Relaxed structures from a DFT study of Sb on Si's site at the Lomer edge dislocation in Si (Fd-3m)

They can include metastable forms and reference structures, such as a clean host or a free molecule. Learned potentials proposed many of the starting structures, and made any amorphous part.

The defect in the dipole's cell (SbSi559, charge +1), relaxed in r2SCAN:
560
Lattice="19.118 -19.3038 -1.9265 19.1181 19.3038 1.9234 0 0 15.3992" pbc="T T T"
Si 19.202 -17.249 -0.001
Si 21.218 -15.867 -0.002
Si 17.394 -15.841 -0.001
Si 15.893 -11.68 -0.001
Si 19.626 -11.742 -0.002
Si 23.468 -11.735 -0.002
Si 12.127 -11.554 -0.001
Si 25.448 -10.373 -0.001
Si 10.195 -10.29 -0.001
Si 14.051 -10.292 -0.001
Si 17.782 -10.32 -0.001
Si 21.549 -10.349 -0.002
Si 8.274 -6.472 -0.001
Si 12.114 -6.472 -0.001
Si 15.822 -6.311 -0.001
Si 19.522 -6.198 -0.001
Si 23.378 -6.186 0.007
Si 31.304 -6.06 0.008
Si 27.353 -6.044 -0.006
Si 10.194 -5.237 -0.001
Si 6.492 -5.022 0
Si 13.896 -5.023 -0.001
Si 17.572 -4.816 -0.001
Si 21.384 -4.809 0.002
Si 25.272 -4.767 0.024
Si 33.354 -4.745 0.004
Si 29.343 -4.608 0.032
Si 9.002 -1.245 -0.001
Si 11.383 -1.245 0
Si 5.413 -0.765 0
Si 14.97 -0.765 -0.001
Si 1.546 -0.709 0.001
Si 18.836 -0.709 0.001
Si 22.7 -0.664 0.01
Si 35.913 -0.666 -0.001
Si 31.979 -0.539 0.01
Si 26.625 -0.432 0.153
Si 18.853 -18.592 1.924
Si 17.58 -14.485 1.924
Si 21.396 -14.497 1.923
Si 19.532 -13.108 1.923
Si 23.396 -13.137 1.923
Si 15.828 -12.992 1.924
Si 10.194 -9.01 1.924
Si 14.049 -9.008 1.923
Si 17.78 -8.986 1.924
Si 21.544 -8.963 1.926
Si 25.448 -8.937 1.923
Si 29.315 -8.93 1.923
Si 8.263 -7.745 1.924
Si 12.126 -7.746 1.924
Si 15.892 -7.622 1.924
Si 19.623 -7.564 1.925
Si 23.462 -7.581 1.931
Si 27.376 -7.486 1.926
Si 10.193 -3.992 1.924
Si 6.584 -3.722 1.925
Si 13.802 -3.723 1.924
Si 17.382 -3.46 1.924
Si 21.205 -3.438 1.926
Si 25.149 -3.339 1.929
Si 33.475 -3.344 1.926
Si 29.329 -3.106 1.929
Si 8.505 -2.477 1.924
Si 11.881 -2.478 1.925
Si 4.988 -2.098 1.925
Si 15.397 -2.097 1.924
Si 19.19 -2.052 1.925
Si 23.043 -2.02 1.93
Si 35.577 -2.019 1.924
Si 31.582 -1.894 1.928
Si 7.939 1.895 1.924
Si 12.445 1.895 1.925
Si 3.94 2.021 1.925
Si 16.445 2.022 1.925
Si 20.299 2.059 1.926
Si 24.086 2.124 1.945
Si 34.526 2.103 1.925
Si 27.624 2.504 1.939
Si 31.005 2.482 1.928
Si 10.192 3.11 1.925
Si 6.045 3.342 1.924
Si 14.339 3.343 1.925
Si 18.283 3.44 1.925
Si 22.1 3.476 1.93
Si 25.695 3.735 1.926
Si 32.928 3.725 1.923
Si 29.323 4.005 1.928
Si 8.257 7.481 1.924
Si 12.132 7.481 1.925
Si 16.039 7.569 1.925
Si 19.878 7.567 1.924
Si 23.612 7.628 1.924
Si 27.381 7.751 1.924
Si 10.195 8.923 1.925
Si 14.059 8.93 1.925
Si 17.955 8.958 1.925
Si 21.722 8.988 1.924
Si 25.457 9.013 1.923
Si 23.683 12.994 1.923
Si 16.124 13.131 1.927
Si 19.982 13.108 1.924
Si 18.12 14.497 1.925
Si 21.932 14.488 1.924
Si 27.053 -1.903 1.964
Si 19.201 -17.249 3.848
Si 21.218 -15.867 3.848
Si 17.393 -15.842 3.848
Si 15.894 -11.68 3.849
Si 19.626 -11.743 3.849
Si 23.468 -11.734 3.848
Si 12.129 -11.55 3.849
Si 25.449 -10.371 3.849
Si 10.195 -10.288 3.849
Si 14.053 -10.289 3.849
Si 17.783 -10.32 3.849
Si 8.274 -6.472 3.849
Si 12.114 -6.472 3.849
Si 15.823 -6.311 3.849
Si 19.525 -6.196 3.849
Si 23.391 -6.169 3.848
Si 27.35 -6.034 3.848
Si 31.281 -6.037 3.849
Si 10.194 -5.237 3.849
Si 6.491 -5.022 3.849
Si 13.896 -5.023 3.849
Si 17.574 -4.816 3.849
Si 21.389 -4.809 3.849
Si 33.342 -4.742 3.85
Si 9.002 -1.244 3.849
Si 11.383 -1.245 3.849
Si 5.412 -0.766 3.85
Si 14.972 -0.765 3.849
Si 18.842 -0.709 3.849
Si 35.908 -0.666 3.848
Si 7.546 0.545 3.849
Si 12.838 0.545 3.849
Si 3.606 0.668 3.85
Si 16.778 0.669 3.849
Si 20.649 0.713 3.849
Si 34.102 0.768 3.848
Si 28.124 1.248 3.849
Si 30.506 1.245 3.849
Si 10.193 4.571 3.849
Si 6.17 4.74 3.849
Si 14.216 4.74 3.85
Si 18.108 4.81 3.85
Si 33.018 5.026 3.848
Si 8.232 6.034 3.85
Si 12.154 6.034 3.85
Si 16.107 6.167 3.85
Si 23.677 6.317 3.849
Si 27.393 6.477 3.849
Si 31.238 6.479 3.849
Si 17.959 10.347 3.85
Si 21.725 10.323 3.848
Si 25.457 10.296 3.848
Si 19.881 11.743 3.849
Si 23.614 11.683 3.848
Si 22.121 15.844 3.849
Si 18.298 15.867 3.85
Si 20.313 17.251 3.849
Si 21.549 -10.351 3.85
Si 25.285 -4.743 3.85
Si 29.315 -4.575 3.851
Si 1.543 -0.71 3.85
Si 22.713 -0.663 3.852
Si 26.657 -0.534 3.867
Si 31.967 -0.541 3.851
Si 24.518 0.771 3.854
Si 21.921 4.828 3.853
Si 25.606 5.033 3.852
Si 29.317 5.248 3.853
Si 19.969 6.202 3.85
Si 14.067 10.361 3.853
Si 16.042 11.731 3.852
Si 12.141 11.806 3.86
Si 18.853 -18.592 5.773
Si 17.58 -14.486 5.772
Si 21.396 -14.497 5.773
Si 19.531 -13.11 5.773
Si 23.397 -13.137 5.772
Si 15.828 -12.992 5.773
Si 10.194 -9.01 5.774
Si 14.05 -9.008 5.774
Si 17.781 -8.985 5.774
Si 21.548 -8.957 5.772
Si 25.448 -8.935 5.772
Si 29.313 -8.927 5.772
Si 8.262 -7.745 5.774
Si 12.126 -7.746 5.774
Si 15.893 -7.622 5.774
Si 19.625 -7.563 5.773
Si 23.467 -7.572 5.772
Si 27.376 -7.485 5.772
Si 10.193 -3.992 5.774
Si 6.584 -3.722 5.774
Si 13.803 -3.722 5.774
Si 17.384 -3.46 5.773
Si 21.209 -3.436 5.773
Si 25.158 -3.34 5.772
Si 33.468 -3.342 5.773
Si 29.318 -3.107 5.772
Si 8.505 -2.477 5.774
Si 11.882 -2.478 5.774
Si 4.988 -2.098 5.775
Si 15.398 -2.097 5.773
Si 19.192 -2.053 5.773
Si 23.049 -2.021 5.773
Si 35.574 -2.02 5.772
Si 27.057 -1.897 5.772
Si 31.574 -1.894 5.772
Si 7.939 1.894 5.774
Si 12.446 1.895 5.774
Si 3.94 2.021 5.774
Si 16.446 2.022 5.773
Si 20.302 2.058 5.773
Si 24.097 2.109 5.773
Si 34.524 2.102 5.772
Si 27.624 2.485 5.772
Si 31.004 2.48 5.773
Si 10.192 3.109 5.774
Si 6.045 3.342 5.774
Si 14.34 3.342 5.774
Si 18.285 3.439 5.773
Si 22.109 3.467 5.773
Si 25.7 3.726 5.773
Si 32.926 3.724 5.772
Si 29.316 3.996 5.772
Si 8.257 7.481 5.774
Si 12.131 7.482 5.774
Si 16.039 7.568 5.775
Si 19.877 7.569 5.774
Si 23.611 7.63 5.773
Si 27.381 7.752 5.773
Si 10.194 8.924 5.775
Si 14.059 8.93 5.777
Si 17.954 8.958 5.775
Si 21.722 8.989 5.773
Si 25.457 9.014 5.773
Si 23.682 12.995 5.773
Si 16.116 13.135 5.775
Si 19.979 13.109 5.774
Si 18.115 14.498 5.774
Si 21.93 14.488 5.774
Si 19.202 -17.249 7.697
Si 21.218 -15.867 7.697
Si 17.394 -15.841 7.697
Si 15.893 -11.681 7.698
Si 19.625 -11.743 7.697
Si 23.468 -11.735 7.697
Si 12.127 -11.554 7.698
Si 21.548 -10.351 7.695
Si 25.449 -10.371 7.696
Si 10.195 -10.29 7.699
Si 14.05 -10.292 7.699
Si 17.782 -10.321 7.698
Si 8.274 -6.472 7.699
Si 12.114 -6.471 7.699
Si 15.823 -6.31 7.699
Si 19.525 -6.196 7.697
Si 23.391 -6.169 7.696
Si 27.35 -6.034 7.697
Si 31.281 -6.037 7.696
Si 10.194 -5.237 7.699
Si 6.491 -5.022 7.699
Si 13.897 -5.023 7.698
Si 17.574 -4.816 7.698
Si 21.389 -4.809 7.696
Si 25.285 -4.743 7.694
Si 33.342 -4.742 7.696
Si 29.315 -4.575 7.694
Si 9.002 -1.244 7.699
Si 11.383 -1.245 7.699
Si 5.412 -0.766 7.699
Si 14.972 -0.765 7.698
Si 1.543 -0.71 7.699
Si 18.842 -0.709 7.697
Si 22.713 -0.663 7.694
Si 35.908 -0.666 7.696
Si 26.657 -0.534 7.678
Si 31.967 -0.54 7.694
Si 7.546 0.545 7.699
Si 12.838 0.545 7.699
Si 3.606 0.668 7.699
Si 16.778 0.669 7.698
Si 20.649 0.714 7.697
Si 24.518 0.771 7.692
Si 34.102 0.768 7.696
Si 28.123 1.248 7.694
Si 30.506 1.245 7.696
Si 10.193 4.571 7.699
Si 6.17 4.739 7.699
Si 14.216 4.74 7.699
Si 18.109 4.809 7.698
Si 21.921 4.828 7.693
Si 25.606 5.033 7.693
Si 33.018 5.026 7.696
Si 29.317 5.248 7.692
Si 8.232 6.034 7.699
Si 12.154 6.034 7.699
Si 16.108 6.166 7.699
Si 19.969 6.201 7.697
Si 23.677 6.317 7.696
Si 27.393 6.477 7.697
Si 31.238 6.479 7.695
Si 17.957 10.348 7.699
Si 21.724 10.323 7.698
Si 25.457 10.296 7.698
Si 14.06 10.368 7.699
Si 16.039 11.733 7.699
Si 19.88 11.743 7.699
Si 23.614 11.683 7.698
Si 12.133 11.819 7.699
Si 22.12 15.844 7.698
Si 18.295 15.868 7.699
Si 20.311 17.251 7.698
Si 18.856 -18.592 9.623
Si 17.58 -14.486 9.622
Si 21.395 -14.497 9.622
Si 19.532 -13.108 9.622
Si 23.396 -13.137 9.622
Si 15.827 -12.993 9.623
Si 10.194 -9.01 9.623
Si 14.049 -9.009 9.623
Si 17.78 -8.986 9.623
Si 21.544 -8.963 9.619
Si 25.448 -8.938 9.622
Si 29.315 -8.931 9.622
Si 8.262 -7.746 9.624
Si 12.125 -7.746 9.623
Si 15.892 -7.623 9.623
Si 19.623 -7.564 9.621
Si 23.462 -7.581 9.613
Si 27.376 -7.486 9.619
Si 10.193 -3.992 9.624
Si 6.584 -3.722 9.624
Si 13.803 -3.722 9.623
Si 17.382 -3.46 9.622
Si 21.205 -3.438 9.62
Si 25.149 -3.339 9.615
Si 33.475 -3.344 9.619
Si 29.329 -3.106 9.616
Si 8.505 -2.477 9.624
Si 11.881 -2.477 9.624
Si 4.988 -2.098 9.624
Si 15.397 -2.097 9.623
Si 19.19 -2.052 9.622
Si 23.043 -2.019 9.616
Si 35.577 -2.019 9.62
Si 27.053 -1.903 9.581
Si 31.582 -1.894 9.617
Si 7.939 1.894 9.624
Si 12.445 1.895 9.623
Si 3.94 2.021 9.624
Si 16.445 2.022 9.622
Si 20.299 2.059 9.62
Si 24.086 2.124 9.602
Si 34.526 2.103 9.619
Si 27.624 2.504 9.604
Si 31.005 2.482 9.618
Si 10.192 3.11 9.624
Si 6.045 3.342 9.624
Si 14.339 3.342 9.623
Si 18.283 3.439 9.623
Si 22.1 3.475 9.617
Si 25.695 3.735 9.619
Si 32.928 3.725 9.621
Si 29.322 4.005 9.617
Si 8.257 7.481 9.623
Si 12.131 7.481 9.623
Si 16.039 7.568 9.622
Si 19.878 7.566 9.622
Si 23.612 7.628 9.621
Si 27.381 7.751 9.622
Si 10.194 8.924 9.622
Si 14.059 8.929 9.621
Si 17.955 8.957 9.623
Si 21.722 8.988 9.622
Si 25.457 9.013 9.622
Si 23.682 12.995 9.623
Si 16.116 13.135 9.623
Si 19.979 13.109 9.623
Si 18.115 14.498 9.623
Si 21.93 14.488 9.623
Si 26.625 -0.432 11.392
Si 19.202 -17.249 11.548
Si 21.218 -15.867 11.547
Si 17.393 -15.841 11.548
Si 15.893 -11.681 11.548
Si 19.626 -11.742 11.547
Si 23.468 -11.735 11.547
Si 12.127 -11.554 11.548
Si 25.448 -10.373 11.546
Si 10.195 -10.29 11.549
Si 14.051 -10.292 11.548
Si 17.782 -10.32 11.548
Si 21.549 -10.349 11.546
Si 8.274 -6.472 11.549
Si 12.113 -6.472 11.548
Si 15.822 -6.311 11.548
Si 19.522 -6.198 11.546
Si 23.378 -6.186 11.538
Si 31.304 -6.06 11.536
Si 10.194 -5.237 11.549
Si 6.492 -5.022 11.549
Si 13.896 -5.023 11.548
Si 17.572 -4.816 11.547
Si 21.384 -4.809 11.543
Si 25.272 -4.767 11.52
Si 33.354 -4.745 11.541
Si 29.343 -4.609 11.513
Si 9.002 -1.245 11.548
Si 11.383 -1.245 11.549
Si 5.413 -0.765 11.549
Si 14.97 -0.765 11.547
Si 1.546 -0.709 11.549
Si 18.836 -0.709 11.546
Si 22.7 -0.664 11.536
Si 35.913 -0.666 11.544
Si 31.979 -0.54 11.535
Si 7.546 0.545 11.549
Si 12.837 0.546 11.548
Si 3.607 0.669 11.549
Si 16.775 0.67 11.547
Si 20.641 0.717 11.546
Si 24.479 0.803 11.53
Si 34.11 0.772 11.544
Si 30.517 1.247 11.545
Si 28.137 1.289 11.535
Si 10.193 4.571 11.548
Si 6.17 4.74 11.549
Si 14.216 4.74 11.548
Si 18.109 4.809 11.548
Si 21.923 4.826 11.546
Si 25.605 5.034 11.545
Si 33.017 5.025 11.546
Si 29.313 5.243 11.547
Si 8.232 6.034 11.548
Si 12.154 6.034 11.548
Si 16.107 6.167 11.548
Si 19.97 6.201 11.548
Si 23.676 6.318 11.547
Si 27.392 6.477 11.547
Si 31.235 6.476 11.547
Si 17.96 10.346 11.548
Si 21.725 10.322 11.547
Si 25.457 10.296 11.547
Si 14.067 10.361 11.545
Si 16.042 11.731 11.546
Si 19.881 11.742 11.547
Si 23.614 11.683 11.547
Si 12.141 11.806 11.538
Si 22.121 15.844 11.548
Si 18.298 15.867 11.548
Si 20.313 17.251 11.547
Si 27.353 -6.044 11.551
Si 18.856 -18.592 13.474
Si 17.58 -14.486 13.473
Si 21.395 -14.497 13.472
Si 19.532 -13.108 13.472
Si 23.396 -13.137 13.472
Si 15.827 -12.993 13.473
Si 10.194 -9.01 13.474
Si 14.049 -9.009 13.473
Si 17.78 -8.985 13.473
Si 21.546 -8.96 13.472
Si 25.446 -8.939 13.472
Si 29.317 -8.933 13.472
Si 8.263 -7.746 13.474
Si 12.126 -7.746 13.473
Si 15.892 -7.623 13.473
Si 19.624 -7.564 13.472
Si 23.466 -7.576 13.472
Si 27.377 -7.494 13.472
Si 10.193 -3.993 13.474
Si 6.585 -3.722 13.474
Si 13.8 -3.723 13.473
Si 17.375 -3.462 13.472
Si 21.182 -3.445 13.472
Si 25.007 -3.441 13.472
Si 33.514 -3.359 13.472
Si 29.535 -3.233 13.472
Si 8.505 -2.477 13.473
Si 11.88 -2.477 13.474
Si 4.991 -2.098 13.474
Si 15.392 -2.096 13.473
Si 19.177 -2.05 13.473
Si 23 -2.008 13.472
Si 35.596 -2.018 13.472
Sb 27.101 -1.908 13.472
Si 31.653 -1.886 13.472
Si 7.939 1.895 13.474
Si 12.445 1.895 13.474
Si 3.94 2.021 13.474
Si 16.445 2.022 13.473
Si 20.3 2.058 13.473
Si 24.094 2.122 13.473
Si 34.525 2.103 13.471
Si 27.615 2.491 13.471
Si 31.003 2.481 13.473
Si 10.192 3.11 13.474
Si 6.045 3.342 13.474
Si 14.339 3.343 13.474
Si 18.284 3.44 13.473
Si 22.103 3.473 13.473
Si 25.696 3.738 13.472
Si 32.927 3.725 13.472
Si 29.314 3.997 13.472
Si 8.257 7.481 13.473
Si 12.132 7.481 13.473
Si 16.039 7.568 13.473
Si 19.878 7.566 13.473
Si 23.612 7.628 13.472
Si 27.381 7.751 13.472
Si 10.195 8.923 13.472
Si 14.059 8.93 13.473
Si 17.955 8.957 13.473
Si 21.722 8.988 13.473
Si 25.457 9.013 13.473
Si 23.683 12.994 13.472
Si 16.124 13.131 13.471
Si 19.982 13.108 13.473
Si 18.121 14.497 13.472
Si 21.932 14.488 13.473
Si 7.546 0.545 15.399
Si 12.837 0.546 15.399
Si 3.607 0.669 15.399
Si 16.775 0.67 15.398
Si 20.64 0.717 15.399
Si 24.478 0.803 15.415
Si 34.11 0.772 15.399
Si 30.517 1.248 15.4
Si 28.137 1.289 15.408
Si 10.193 4.571 15.399
Si 6.17 4.74 15.399
Si 14.216 4.74 15.399
Si 18.109 4.809 15.399
Si 21.923 4.826 15.4
Si 25.605 5.034 15.4
Si 33.017 5.025 15.397
Si 29.313 5.243 15.397
Si 8.232 6.034 15.399
Si 12.155 6.034 15.399
Si 16.107 6.167 15.399
Si 19.97 6.201 15.399
Si 23.676 6.318 15.398
Si 27.392 6.477 15.398
Si 31.235 6.476 15.396
Si 17.959 10.347 15.399
Si 21.725 10.322 15.398
Si 25.457 10.296 15.398
Si 14.065 10.363 15.399
Si 16.042 11.732 15.399
Si 19.881 11.743 15.398
Si 23.614 11.683 15.397
Si 12.138 11.81 15.399
Si 22.125 15.843 15.398
Si 18.31 15.865 15.398
Si 20.319 17.252 15.398
